Relaxed surfaces of MgCuLiSe2 (P3m1)

Miller indices refer to the conventional cell with roughly a = 4.1 Å, c = 6.5 Å. A slab's termination, or an adsorbate's site, needn't be the most stable one. Unless it was free, the lattice is the bulk crystal's, which may come from another functional.

A (01-11) slab (5 Cu, 5 Li, 5 Mg and 10 Se atoms), relaxed in r2SCAN with the first 9 atoms held:
25
Lattice="3.9971 0 0 -1.9985 7.3726 0 0 0 28.281" pbc="T T F"
Se 0 3.518 11.378
Li 1.999 4.896 11.952
Cu 1.999 7.327 13.273
Se 1.999 1.347 13.839
Mg 0 3.264 14.127
Se 1.999 5.143 14.434
Li 0 6.521 15.008
Cu 1.999 1.58 16.329
Se 0 2.973 16.895
Se 0 5.562 7.623
Cu 1.999 4.247 7.697
Mg 0 0.027 8.231
Se 1.999 1.892 8.202
Li 0 3.217 8.896
Cu 0 5.634 10.067
Se 1.999 7.089 10.825
Mg 1.999 1.647 11.016
Mg 1.999 4.849 17.251
Se 0 6.773 17.445
Li 0 0.791 18.097
Cu 0 3.153 19.41
Se 1.999 4.605 20.008
Mg 0 6.521 20.034
Se 0 0.956 20.618
Li 1.999 2.349 21.104

A (11-20) slab (6 Cu, 6 Li, 6 Mg and 12 Se atoms), relaxed in r2SCAN:
30
Lattice="6.5095 0 0 0 6.9232 0 0 0 24.3127" pbc="T T F"
Li 2.427 5.789 6.783
Se 5.028 5.615 6.876
Se 1.625 1.303 7.058
Mg 6.463 3.411 7.595
Cu 3.908 0.694 7.717
Mg 0.077 0.038 8.813
Cu 4.015 5.098 8.948
Se 1.586 4.741 9.07
Li 2.488 2.41 9.151
Se 4.963 2.214 9.261
Se 1.514 1.166 11.135
Se 4.95 5.686 11.115
Li 2.443 5.763 11.168
Cu 3.961 1.072 11.273
Mg 6.498 3.44 11.284
Cu 3.961 4.533 13.04
Mg 6.498 6.901 13.029
Li 2.443 2.301 13.144
Se 4.95 2.224 13.198
Se 1.514 4.628 13.178
Se 4.963 5.676 15.052
Se 1.586 1.28 15.243
Li 2.488 5.872 15.162
Cu 4.015 1.637 15.365
Mg 0.077 3.5 15.5
Cu 3.908 4.156 16.595
Mg 6.463 6.873 16.718
Se 1.625 4.765 17.255
Se 5.028 2.153 17.437
Li 2.427 2.328 17.529

A (0001) slab (2 Cu, 2 Li, 2 Mg and 4 Se atoms), relaxed in r2SCAN with the first 4 atoms held:
10
Lattice="3.9971 0 0 -1.9985 3.4616 0 0 0 25.812" pbc="T T F"
Se 0 2.308 11.196
Li 1.999 1.154 12.142
Cu 0 2.308 13.669
Se 1.999 1.154 14.633
Se 1.999 1.154 7.866
Cu 0 2.308 8.012
Mg 0 0 9.648
Mg 0 0 16.184
Se 0 2.308 17.748
Li 1.999 1.154 18.531

A (01-12) slab (6 Cu, 6 Li, 6 Mg and 12 Se atoms), relaxed in r2SCAN with the first 10 atoms held:
30
Lattice="3.9971 0 0 0 9.5028 0 0 0 26.8334" pbc="T T F"
Se 1.999 6.933 11.902
Li 0 8.422 12.003
Mg 0 5.054 12.216
Cu 0 1.646 12.471
Se 1.999 3.147 12.56
Se 0 9.454 14.274
Li 1.999 1.441 14.374
Mg 1.999 7.576 14.587
Cu 1.999 4.168 14.843
Se 0 5.669 14.931
Se 1.999 1.834 7.096
Li 0 3.322 7.137
Mg 0 0.15 7.684
Se 1.999 7.643 7.686
Cu 0 6.483 8.197
Se 0 4.419 9.449
Mg 1.999 2.487 9.728
Li 1.999 5.864 9.663
Cu 1.999 8.52 9.979
Se 0 0.626 10.251
Se 1.999 2.468 16.589
Li 0 3.983 16.779
Mg 0 0.587 17.002
Cu 0 6.585 17.321
Se 1.999 8.062 17.316
Cu 1.999 0.263 18.968
Se 0 4.932 19.134
Mg 1.999 3.071 19.158
Li 1.999 6.432 19.265
Se 0 1.214 19.818
